Relaxed point defects in Ca6Al7O16 (I-43d)

Each is one defect in a periodic cell, named by the atoms that it adds and removes. Nearby atoms may have rearranged, and its site needn't be the most stable one. Unless it was free, the lattice is the bulk crystal's, which may come from another functional.

One O vacancy (Al14Ca12O31), relaxed in r2SCAN:
57
Lattice="5.9978 5.9978 -5.9978 5.9978 5.9978 5.9978 5.9978 -5.9978 5.9978" pbc="T T T"
O 7.203 3.657 -3.393
Ca 7.343 5.96 -2.897
Al 3.216 2.811 -2.798
Al 8.808 3.2 -2.782
O 9.421 4.804 -2.311
Ca 6.019 2.992 -1.351
O 8.344 2.572 -1.188
O 3.687 3.424 -1.194
O 6.791 5.196 -0.759
Ca 3.101 1.345 -0.038
Al 9.017 1.497 0.013
Ca 8.99 4.646 0.021
O 11.341 10.186 0.394
O 7.802 0.435 0.685
O 11.193 5.239 0.793
O 9.655 2.605 1.205
Ca 11.957 3.101 1.345
Al 12.009 9.017 1.497
O 5.572 -0.664 1.794
O 8.211 -2.192 2.209
O 3.39 1.173 2.31
O 8.57 4.81 2.346
O 10.807 8.344 2.572
Al 2.776 2.776 2.776
Al 9.198 3.216 2.811
Al 4.495 0.001 2.996
Ca 7.662 0.012 3.003
Al 7.494 6.011 3.02
Ca 10.644 6.019 2.992
O 13.169 2.31 3.39
O 10.802 3.687 3.424
O 8.603 7.203 3.657
O 8.207 2.213 3.806
O 3.772 3.772 3.772
O 5.566 0.69 4.192
O 6.392 5.343 4.189
Ca 5.998 3.039 4.362
Al 11.996 2.996 4.495
O 11.237 6.791 5.196
O 7.792 -0.426 5.334
O 16.184 6.392 5.343
O 11.332 1.794 5.572
O 12.686 4.192 5.566
Al 6.202 0.227 5.785
Al 5.866 5.866 5.866
Al 8.994 -1.503 5.999
Ca 9.001 1.664 6.01
Ca 15.034 4.362 5.998
Al 11.783 0.204 6.225
Al 12.223 5.785 6.202
O 6.682 1.805 6.433
O 10.19 -0.432 6.688
O 8.308 -2.608 7.171
Ca 12.008 3.003 7.662
O 12.431 0.685 7.802
O 9.804 2.209 8.211
Ca 10.36 0 9.036
